Relaxed crystal structures

La2NiTcO6 (P21/c), relaxed in r2SCAN+U:
{"group": "P2_1/c", "cell": {"a": 5.582, "b": 5.665, "c": 9.67, "beta": 125.13}, "sites": [["La", "4e", 0.2397, 0.0442, 0.7492], ["Ni", "2a", 0, 0, 0], ["Tc", "2d", 0.5, 0, 0.5], ["O", "4e", 0.167, 0.2047, 0.4554], ["O", "4e", 0.2506, 0.7124, 0.4538], ["O", "4e", 0.3397, 0.0219, 0.2534]]}

Ac2NiTcO6 (P2/c), relaxed in r2SCAN+U:
{"group": "P2/c", "cell": {"a": 16.514, "b": 5.663, "c": 5.607, "beta": 90.24}, "sites": [["Ac", "2e", 0, 0.2494, 0.25], ["Ac", "2f", 0.5, 0.2503, 0.25], ["Ac", "4g", 0.2253, 0.2474, 0.2468], ["Ni", "4g", 0.1194, 0.7468, 0.2501], ["Tc", "4g", 0.3739, 0.749, 0.2539], ["O", "2e", 0, 0.694, 0.25], ["O", "2f", 0.5, 0.7038, 0.25], ["O", "4g", 0.259, 0.7924, 0.2499], ["O", "4g", 0.1387, 0.4926, 0.4933], ["O", "4g", 0.1188, 0.0095, 0.0101], ["O", "4g", 0.3688, 0.5279, 0.5321], ["O", "4g", 0.3939, 0.9801, 0.9838]]}

Ac2NiTcO6 (P4/mbm), relaxed in r2SCAN+U:
{"group": "P4/mbm", "cell": {"a": 5.591, "c": 8.239}, "sites": [["Ac", "4f", 0, 0.5, 0.2269], ["Ni", "2a", 0, 0, 0], ["Tc", "2b", 0, 0, 0.5], ["O", "4e", 0, 0, 0.257], ["O", "4g", 0.211, 0.711, 0], ["O", "4h", 0.2979, 0.7979, 0.5]]}

Ac2NiTcO6 (P4/mmm), relaxed in r2SCAN+U:
{"group": "P4/mmm", "cell": {"a": 3.968, "c": 8.145}, "sites": [["Ac", "2h", 0.5, 0.5, 0.2244], ["Ni", "1a", 0, 0, 0], ["Tc", "1b", 0, 0, 0.5], ["O", "2g", 0, 0, 0.2551], ["O", "2f", 0, 0.5, 0], ["O", "2e", 0, 0.5, 0.5]]}

Ac2NiTcO6 (P21), relaxed in r2SCAN+U:
{"group": "P2_1", "cell": {"a": 16.276, "b": 5.692, "c": 5.637, "beta": 90.65}, "sites": [["Ac", "2a", 0.1141, 0.5038, 0.7304], ["Ac", "2a", 0.114, 1.0039, 0.2362], ["Ac", "2a", 0.3635, 0.501, 0.7486], ["Ac", "2a", 0.3637, -0.0012, 0.2491], ["Ni", "2a", -0.003, -0.0008, 0.7506], ["Ni", "2a", 0.2465, 0.4986, 0.2493], ["Tc", "2a", 0.5004, 0.0017, 0.7504], ["Tc", "2a", 0.2496, 0.0005, 0.75], ["O", "2a", 0.0102, 0.7125, 0.9624], ["O", "2a", 0.9898, 0.2872, 0.5374], ["O", "2a", 0.5144, 0.7255, 0.9742], ["O", "2a", 0.4858, 0.2773, 0.5259], ["O", "2a", 0.2439, 0.773, 0.0167], ["O", "2a", 0.2691, 0.236, 0.4907], ["O", "2a", 0.2683, 0.2608, 0.9855], ["O", "2a", 0.2448, 0.7354, 0.5209], ["O", "2a", 0.1314, 0.0462, 0.7472], ["O", "2a", 0.1271, 0.446, 0.2588], ["O", "2a", 0.3775, 0.9527, 0.75], ["O", "2a", 0.3801, 0.5502, 0.2465]]}

Ac2NiTcO6 (P21/c), relaxed in r2SCAN+U:
{"group": "P2_1/c", "cell": {"a": 5.723, "b": 5.666, "c": 9.852, "beta": 125.49}, "sites": [["Ac", "4e", 0.2458, 0.0189, 0.7495], ["Ni", "2a", 0, 0, 0], ["Tc", "2d", 0.5, 0, 0.5], ["O", "4e", 0.1981, 0.2251, 0.4666], ["O", "4e", 0.2416, 0.7305, 0.4662], ["O", "4e", 0.3168, 0.0072, 0.2532]]}
